Relaxed point defects in Hf4TaN4 (I4/m)

Each is one defect in a periodic cell, named by the atoms that it adds and removes. Nearby atoms may have rearranged, and its site needn't be the most stable one. Unless it was free, the lattice is the bulk crystal's, which may come from another functional.

Co in place of one Hf atom (CoHf31N32Ta8, net moment 2.3 μB), relaxed in r2SCAN:
72
Lattice="-7.0222 7.0222 0 7.0222 0 9.1239 14.0445 14.0445 18.2479" pbc="T T T"
Hf -4.945 7.742 2.242
N -1.391 4.194 2.273
Hf 1.425 2.819 4.579
N 0.69 4.908 4.558
N -2.115 6.33 4.559
Hf -2.817 8.433 4.56
N 4.2 1.393 6.843
Hf 0.693 4.931 6.848
N 2.816 5.631 6.848
Ta 3.518 3.502 6.855
Hf 2.078 7.742 6.882
Hf -0.686 9.122 6.877
N -1.391 11.216 6.851
Ta 7.014 0.018 9.124
N 6.321 2.082 9.124
Hf 5.645 4.168 9.124
Hf 2.837 5.568 9.124
N 4.909 6.332 9.124
N 2.092 7.681 9.124
Hf 4.169 8.437 9.124
Co 1.749 9.945 9.124
N 0.674 11.945 9.124
N 8.426 2.821 11.425
Hf 7.723 4.889 11.373
Hf 4.919 6.32 11.402
N 4.183 8.42 11.387
Hf 6.314 9.118 11.407
Ta 3.493 10.532 11.383
N 5.62 11.223 11.41
N 2.811 12.638 11.388
Hf 2.086 14.739 11.404
Hf 9.835 5.612 13.687
Ta 7.027 7.033 13.681
N 9.136 7.718 13.693
N 6.338 9.14 13.693
Hf 8.447 9.841 13.669
Hf 5.615 11.227 13.691
N 7.712 11.93 13.69
N 4.907 13.353 13.689
Hf 4.205 15.455 13.688
N 8.426 9.843 15.947
Hf 11.942 6.32 15.97
N 11.205 8.42 15.985
Ta 10.516 10.532 15.989
Hf 7.723 11.911 15.999
N 9.834 12.638 15.984
Hf 9.109 14.739 15.968
Hf 6.314 16.14 15.965
N 5.62 18.245 15.962
Ta 14.022 7.06 18.248
N 13.338 9.14 18.248
Hf 12.622 11.231 18.248
Hf 9.806 12.61 18.248
N 11.919 13.365 18.248
N 9.11 14.72 18.248
Hf 11.195 15.448 18.248
Hf 8.419 16.861 18.248
N 7.711 18.967 18.248
N 15.436 9.848 20.528
Hf 14.738 11.953 20.524
Hf 11.939 13.351 20.527
N 11.222 15.437 20.529
Hf 13.359 16.144 20.495
Ta 10.54 17.547 20.517
N 9.838 19.675 20.524
Hf 16.857 12.635 22.809
Ta 14.049 14.056 22.814
N 16.158 14.74 22.803
N 13.36 16.162 22.803
Hf 12.638 18.25 22.804
Hf 18.961 13.351 25.092
N 15.436 16.87 25.092

Co in place of one Ta atom (CoHf32N32Ta7, net moment 1.3 μB), relaxed in r2SCAN:
72
Lattice="-7.0222 7.0222 0 7.0222 0 9.1239 14.0445 14.0445 18.2479" pbc="T T T"
Hf -4.907 7.724 2.247
N -1.39 4.205 2.291
Hf 1.418 2.817 4.554
N 0.692 4.911 4.574
N -2.11 6.335 4.574
Ta 0.003 7.024 4.632
Hf -2.812 8.439 4.572
N -1.39 11.228 6.836
N 4.213 1.392 6.859
Ta 3.515 3.513 6.85
Hf 0.704 4.913 6.88
N 2.816 5.634 6.859
Hf 2.115 7.724 6.88
Hf -0.697 9.136 6.88
N 6.335 2.13 9.125
Hf 5.604 4.238 9.125
Hf 2.8 5.61 9.125
N 4.898 6.342 9.125
Co 0.005 7.025 9.126
N 2.132 7.716 9.125
Hf 4.24 8.446 9.125
Hf 1.417 9.82 9.125
N 0.686 11.918 9.125
N 8.416 2.814 11.392
Hf 7.721 4.927 11.412
Hf 4.928 6.329 11.412
N 4.207 8.417 11.414
Hf 6.331 9.122 11.412
Ta 3.515 10.535 11.401
N 5.636 11.234 11.392
N 2.822 12.653 11.414
Hf 2.101 14.741 11.412
Hf 9.841 5.609 13.696
N 9.139 7.713 13.698
N 6.337 9.137 13.698
Hf 8.44 9.839 13.696
Hf 5.61 11.231 13.678
N 7.714 11.933 13.676
N 4.913 13.358 13.676
Hf 4.211 15.462 13.678
Hf 11.95 6.329 15.962
N 11.229 8.417 15.96
N 8.416 9.836 15.983
Ta 10.537 10.535 15.974
Hf 7.721 11.949 15.962
N 9.844 12.653 15.96
Hf 9.123 14.741 15.962
Hf 6.331 16.144 15.962
N 5.636 18.256 15.983
N 13.365 9.152 18.249
Hf 12.633 11.25 18.249
Hf 9.812 12.625 18.249
N 11.921 13.355 18.249
Ta 7.026 14.046 18.249
N 9.153 14.729 18.249
Hf 11.252 15.461 18.249
Hf 8.447 16.832 18.249
N 7.717 18.941 18.249
N 15.441 9.843 20.538
Hf 14.748 11.935 20.494
Hf 11.936 13.346 20.494
N 11.235 15.436 20.515
Hf 13.348 16.158 20.494
Ta 10.537 17.558 20.524
N 9.838 19.679 20.516
Ta 14.048 14.046 22.743
Hf 16.863 12.631 22.802
N 16.161 14.735 22.8
N 13.359 16.159 22.8
Hf 12.632 18.253 22.82
Hf 18.958 13.346 25.128
N 15.441 16.865 25.084

Co in place of one N atom (CoHf32N31Ta8), relaxed in r2SCAN:
72
Lattice="-7.0222 7.0222 0 7.0222 0 9.1239 14.0445 14.0445 18.2479" pbc="T T T"
N -1.423 4.187 2.304
Hf -4.922 7.706 2.295
Hf 1.416 2.793 4.59
N 0.692 4.884 4.603
N -2.109 6.331 4.552
Hf -2.817 8.427 4.56
N 4.191 1.389 6.842
Ta 3.499 3.5 6.822
Hf 0.691 4.932 6.846
N 2.834 5.615 6.85
Hf 2.1 7.706 6.829
Hf -0.694 9.123 6.833
N -1.423 11.209 6.82
N 6.32 2.07 9.124
Hf 5.542 4.163 9.124
Hf 2.795 5.618 9.124
N 4.863 6.345 9.124
Ta 0.017 7.023 9.124
N 2.112 7.692 9.124
Hf 4.19 8.456 9.124
Hf 1.419 9.782 9.124
Co 0.656 12.07 9.124
N 8.438 2.785 11.448
Hf 4.948 6.319 11.384
N 4.19 8.423 11.412
Hf 6.321 9.125 11.418
Ta 3.513 10.535 11.419
N 5.62 11.23 11.402
N 2.856 12.653 11.439
Hf 2.081 14.726 11.392
Hf 7.761 4.868 11.494
N 7.715 11.907 13.645
Hf 9.849 5.604 13.701
Ta 7.027 7.002 13.673
N 9.141 7.699 13.683
N 6.335 9.122 13.683
Hf 8.438 9.815 13.658
Hf 5.605 11.219 13.676
N 4.913 13.353 13.695
Ta 7.027 14.024 13.698
Hf 4.205 15.449 13.688
N 8.438 9.808 15.924
Hf 7.761 11.89 15.878
N 9.878 12.653 15.933
Hf 11.97 6.319 15.987
N 11.212 8.423 15.959
Ta 10.536 10.535 15.953
Hf 9.103 14.726 15.98
Hf 6.321 16.148 15.954
N 5.62 18.252 15.97
Ta 13.979 7.218 18.248
N 13.315 9.224 18.248
Hf 12.636 11.264 18.248
Hf 9.905 12.64 18.248
N 11.955 13.4 18.248
N 9.165 14.788 18.248
Hf 11.227 15.457 18.248
Hf 8.423 16.879 18.248
N 7.711 18.964 18.248
N 15.443 9.854 20.523
Hf 14.735 11.955 20.526
Hf 11.955 13.355 20.549
N 11.214 15.434 20.53
Hf 13.35 16.145 20.539
N 9.856 19.659 20.522
Ta 10.522 17.545 20.55
Hf 16.871 12.626 22.795
N 16.163 14.721 22.813
N 13.357 16.144 22.813
Hf 12.627 18.242 22.82
Hf 18.977 13.355 25.071
N 15.443 16.876 25.096
